Relaxed structures from a DFT study of the hcp Ru(0001) / 7 atomic planes of bcc Ta(110) / hcp Ru(0001) junction

They can include metastable forms and reference structures, such as a clean host or a free molecule. Learned potentials proposed many of the starting structures, and made any amorphous part.

The stack (Ru110Ta63), relaxed in r2SCAN under constraints:
173
Lattice="4.6805 0 0 -2.3402 14.8727 0 0 0 49" pbc="T T F"
Ru 3.12 0 6.5
Ru 0.78 1.352 6.5
Ru 3.12 2.704 6.5
Ru 0.78 4.056 6.5
Ru 3.12 5.408 6.5
Ru 0.78 6.76 6.5
Ru 3.12 8.112 6.5
Ru 0.78 9.464 6.5
Ru -1.56 10.817 6.5
Ru 0.78 12.169 6.5
Ru -1.56 13.521 6.5
Ru 0 0 8.631
Ru 2.34 1.352 8.631
Ru 0 2.704 8.631
Ru 2.34 4.056 8.631
Ru 0 5.408 8.631
Ru 2.34 6.76 8.631
Ru 0 8.112 8.631
Ru 2.34 9.464 8.631
Ru 0 10.817 8.631
Ru 2.34 12.169 8.631
Ru 0 13.521 8.631
Ru 3.112 0.004 10.769
Ru 0.769 1.352 10.768
Ru 3.112 2.7 10.769
Ru 0.777 4.052 10.769
Ru 3.126 5.406 10.767
Ru 0.794 6.762 10.764
Ru 3.139 8.113 10.762
Ru 0.798 9.463 10.762
Ru -1.547 10.816 10.765
Ru 0.785 12.171 10.767
Ru -1.563 13.526 10.769
Ru 4.664 0.002 12.907
Ru 2.319 1.352 12.91
Ru -0.016 2.701 12.906
Ru 2.338 4.054 12.892
Ru 0.016 5.412 12.876
Ru 2.37 6.768 12.871
Ru 0.037 8.116 12.876
Ru 2.377 9.459 12.876
Ru 0.029 10.808 12.871
Ru 2.355 12.165 12.878
Ru -0.004 13.523 12.894
Ru 0.758 4.083 15.017
Ru 3.129 5.437 14.988
Ru 0.821 6.781 15.008
Ru 3.181 8.119 15.044
Ru 0.84 9.455 15.042
Ru -1.523 10.793 15.004
Ru 0.786 12.139 14.989
Ru -1.585 13.494 15.021
Ru 0.726 1.353 15.071
Ru 3.076 2.72 15.055
Ru 0.734 14.858 15.058
Ta 1.993 1.364 17.312
Ta -0.343 3.013 17.305
Ta 1.996 4.662 17.295
Ta -0.357 6.314 17.301
Ta 1.972 7.972 17.317
Ta -0.368 9.632 17.316
Ta 1.983 11.29 17.299
Ta -0.346 12.94 17.296
Ta 1.995 14.588 17.306
Ta 1.967 3.019 19.647
Ta -0.366 4.671 19.644
Ta 1.984 6.32 19.647
Ta -0.354 11.281 19.646
Ta 1.976 12.931 19.644
Ta -0.372 14.583 19.648
Ta 4.305 1.365 19.651
Ta -0.35 7.973 19.651
Ta 1.991 9.629 19.651
Ta 1.953 1.364 21.967
Ta -0.385 3.018 21.966
Ta 1.967 4.67 21.963
Ta -0.358 6.322 21.963
Ta 1.993 7.974 21.963
Ta -0.345 9.627 21.963
Ta 1.987 11.279 21.962
Ta -0.367 12.931 21.963
Ta 1.959 14.583 21.966
Ta 4.31 1.362 24.31
Ta 1.975 3.015 24.31
Ta -0.359 4.668 24.311
Ta 1.985 6.322 24.311
Ta -0.356 7.975 24.31
Ta 1.98 9.628 24.311
Ta -0.367 11.28 24.312
Ta 1.968 12.932 24.312
Ta -0.373 14.583 24.311
Ta 1.979 1.364 26.659
Ta -0.348 3.015 26.658
Ta 1.997 4.668 26.657
Ta -0.349 6.322 26.657
Ta 1.978 7.974 26.658
Ta -0.377 9.626 26.657
Ta 1.955 11.279 26.655
Ta -0.386 12.933 26.655
Ta 1.964 14.585 26.657
Ta 4.321 1.365 28.977
Ta 1.991 3.015 28.972
Ta -0.347 4.669 28.968
Ta 1.991 6.323 28.97
Ta -0.357 7.974 28.975
Ta 1.973 9.624 28.976
Ta -0.373 11.277 28.973
Ta 1.967 12.933 28.972
Ta -0.369 14.587 28.976
Ta 1.993 1.357 31.326
Ta -0.36 3.011 31.315
Ta 1.974 4.669 31.301
Ta -0.362 6.328 31.31
Ta 1.991 7.983 31.324
Ta -0.341 9.632 31.323
Ta 1.996 11.28 31.312
Ta -0.346 12.93 31.31
Ta 1.997 14.58 31.32
Ru 0.773 0.688 33.616
Ru 3.145 2.039 33.631
Ru 0.834 3.381 33.6
Ru 3.188 4.717 33.573
Ru 0.841 6.054 33.588
Ru 3.154 7.394 33.626
Ru 0.782 8.742 33.625
Ru -1.587 10.1 33.587
Ru 0.735 11.466 33.555
Ru -1.608 12.833 33.551
Ru 0.746 14.201 33.575
Ru 2.349 0.659 35.734
Ru 0.026 2.017 35.747
Ru 2.378 3.372 35.748
Ru 0.043 4.717 35.743
Ru 2.381 6.061 35.746
Ru 0.031 7.412 35.748
Ru 2.355 8.771 35.738
Ru -0.003 10.127 35.722
Ru 2.327 11.478 35.712
Ru -0.015 12.827 35.711
Ru 2.333 14.177 35.718
Ru 0.785 0.656 37.852
Ru 3.134 2.011 37.854
Ru 0.801 3.365 37.856
Ru 3.145 4.716 37.858
Ru 0.803 6.066 37.856
Ru 3.136 7.42 37.854
Ru 0.788 8.776 37.852
Ru -1.559 10.129 37.851
Ru 0.776 11.479 37.851
Ru -1.565 12.827 37.852
Ru 0.778 14.176 37.851
Ru 2.346 0.66 39.988
Ru 0.006 2.012 39.988
Ru 2.346 3.364 39.988
Ru 0.006 4.716 39.988
Ru 2.346 6.068 39.988
Ru 0.006 7.42 39.988
Ru 2.346 8.772 39.988
Ru 0.006 10.124 39.988
Ru 2.346 11.476 39.988
Ru 0.006 12.828 39.988
Ru 2.346 14.18 39.988
Ru 0.786 0.66 42.12
Ru 3.126 2.012 42.12
Ru 0.786 3.364 42.12
Ru 3.126 4.716 42.12
Ru 0.786 6.068 42.12
Ru 3.126 7.42 42.12
Ru 0.786 8.772 42.12
Ru -1.555 10.124 42.12
Ru 0.786 11.476 42.12
Ru -1.555 12.828 42.12
Ru 0.786 14.18 42.12

One of the parted halves (Ru55Ta63), relaxed in r2SCAN with the first 22 atoms held:
118
Lattice="4.6805 0 0 -2.3402 14.8727 0 0 0 49" pbc="T T F"
Ru 3.12 0 6.5
Ru 0.78 1.352 6.5
Ru 3.12 2.704 6.5
Ru 0.78 4.056 6.5
Ru 3.12 5.408 6.5
Ru 0.78 6.76 6.5
Ru 3.12 8.112 6.5
Ru 0.78 9.464 6.5
Ru -1.56 10.817 6.5
Ru 0.78 12.169 6.5
Ru -1.56 13.521 6.5
Ru 0 0 8.631
Ru 2.34 1.352 8.631
Ru 0 2.704 8.631
Ru 2.34 4.056 8.631
Ru 0 5.408 8.631
Ru 2.34 6.76 8.631
Ru 0 8.112 8.631
Ru 2.34 9.464 8.631
Ru 0 10.817 8.631
Ru 2.34 12.169 8.631
Ru 0 13.521 8.631
Ru 3.112 0.004 10.768
Ru 0.769 1.352 10.768
Ru 3.111 2.7 10.769
Ru 0.777 4.052 10.768
Ru 3.125 5.406 10.766
Ru 0.793 6.762 10.764
Ru 3.139 8.113 10.762
Ru 0.798 9.463 10.762
Ru -1.548 10.816 10.765
Ru 0.785 12.171 10.767
Ru -1.563 13.526 10.768
Ru 4.663 0.002 12.907
Ru 2.319 1.352 12.91
Ru -0.016 2.701 12.906
Ru 2.338 4.054 12.891
Ru 0.016 5.412 12.876
Ru 2.37 6.769 12.871
Ru 0.036 8.116 12.876
Ru 2.376 9.459 12.876
Ru 0.028 10.808 12.871
Ru 2.354 12.165 12.878
Ru -0.004 13.523 12.894
Ru 0.758 4.084 15.016
Ru 3.129 5.437 14.988
Ru 0.82 6.781 15.009
Ru 3.181 8.119 15.044
Ru 0.838 9.455 15.042
Ru -1.523 10.793 15.005
Ru 0.786 12.139 14.989
Ru -1.585 13.494 15.021
Ru 0.726 1.352 15.071
Ru 3.076 2.721 15.055
Ru 0.734 14.858 15.058
Ta 1.991 1.365 17.312
Ta -0.346 3.012 17.305
Ta 1.994 4.662 17.295
Ta -0.359 6.314 17.301
Ta 1.971 7.973 17.317
Ta -0.369 9.632 17.316
Ta 1.982 11.29 17.299
Ta -0.347 12.941 17.296
Ta 1.993 14.589 17.306
Ta 4.302 1.365 19.65
Ta 1.963 3.019 19.647
Ta -0.369 4.671 19.644
Ta 1.983 6.321 19.647
Ta -0.356 11.282 19.646
Ta 1.973 12.931 19.644
Ta -0.375 14.583 19.647
Ta -0.351 7.973 19.652
Ta 1.99 9.629 19.651
Ta 1.948 1.365 21.966
Ta -0.388 3.018 21.965
Ta 1.965 4.67 21.962
Ta -0.358 6.322 21.962
Ta 1.993 7.974 21.962
Ta -0.347 9.628 21.962
Ta 1.984 11.28 21.962
Ta -0.372 12.932 21.963
Ta 1.954 14.584 21.965
Ta 4.306 1.364 24.311
Ta 1.967 3.017 24.311
Ta -0.368 4.669 24.312
Ta 1.977 6.322 24.312
Ta -0.36 7.975 24.311
Ta 1.98 9.628 24.312
Ta -0.364 11.281 24.312
Ta 1.971 12.934 24.312
Ta -0.373 14.585 24.312
Ta 1.976 1.365 26.649
Ta -0.364 3.017 26.648
Ta 1.975 4.669 26.648
Ta -0.367 6.322 26.648
Ta 1.971 7.975 26.648
Ta -0.371 9.627 26.648
Ta 1.97 11.28 26.648
Ta -0.368 12.933 26.649
Ta 1.975 14.586 26.649
Ta 4.314 1.365 28.99
Ta 1.974 3.018 28.989
Ta -0.366 4.671 28.988
Ta 1.974 6.323 28.988
Ta -0.367 7.975 28.988
Ta 1.973 9.628 28.988
Ta -0.367 11.28 28.988
Ta 1.973 12.932 28.988
Ta -0.367 14.585 28.989
Ta 1.972 1.365 31.217
Ta -0.368 3.019 31.217
Ta 1.973 4.671 31.217
Ta -0.366 6.323 31.217
Ta 1.974 7.976 31.217
Ta -0.365 9.627 31.217
Ta 1.974 11.28 31.217
Ta -0.366 12.932 31.217
Ta 1.972 14.584 31.217

One of the parted halves (Ru55), relaxed in r2SCAN with the first 22 atoms held:
55
Lattice="4.6805 0 0 -2.3402 14.8727 0 0 0 49" pbc="T T F"
Ru 2.346 0.66 39.988
Ru 0.006 2.012 39.988
Ru 2.346 3.364 39.988
Ru 0.006 4.716 39.988
Ru 2.346 6.068 39.988
Ru 0.006 7.42 39.988
Ru 2.346 8.772 39.988
Ru 0.006 10.124 39.988
Ru 2.346 11.476 39.988
Ru 0.006 12.828 39.988
Ru 2.346 14.18 39.988
Ru 0.786 0.66 42.12
Ru 3.126 2.012 42.12
Ru 0.786 3.364 42.12
Ru 3.126 4.716 42.12
Ru 0.786 6.068 42.12
Ru 3.126 7.42 42.12
Ru 0.786 8.772 42.12
Ru -1.555 10.124 42.12
Ru 0.786 11.476 42.12
Ru -1.555 12.828 42.12
Ru 0.786 14.18 42.12
Ru 0.786 0.66 33.653
Ru 3.127 2.012 33.652
Ru 0.786 3.363 33.653
Ru 3.127 4.717 33.652
Ru 0.785 6.068 33.653
Ru 3.127 7.42 33.652
Ru 0.786 8.772 33.653
Ru -1.553 10.124 33.652
Ru 0.786 11.477 33.653
Ru -1.554 12.827 33.652
Ru 0.787 14.181 33.652
Ru 2.347 0.66 35.703
Ru 0.006 2.012 35.703
Ru 2.346 3.364 35.703
Ru 0.006 4.716 35.703
Ru 2.347 6.068 35.704
Ru 0.007 7.42 35.703
Ru 2.347 8.772 35.704
Ru 0.006 10.124 35.703
Ru 2.347 11.476 35.704
Ru 0.006 12.829 35.703
Ru 2.347 14.18 35.703
Ru 0.789 0.657 37.854
Ru 3.129 2.009 37.854
Ru 0.788 3.362 37.854
Ru 3.129 4.714 37.854
Ru 0.789 6.066 37.854
Ru 3.129 7.418 37.854
Ru 0.789 8.77 37.854
Ru -1.552 10.122 37.854
Ru 0.788 11.474 37.854
Ru -1.552 12.826 37.854
Ru 0.789 14.178 37.854
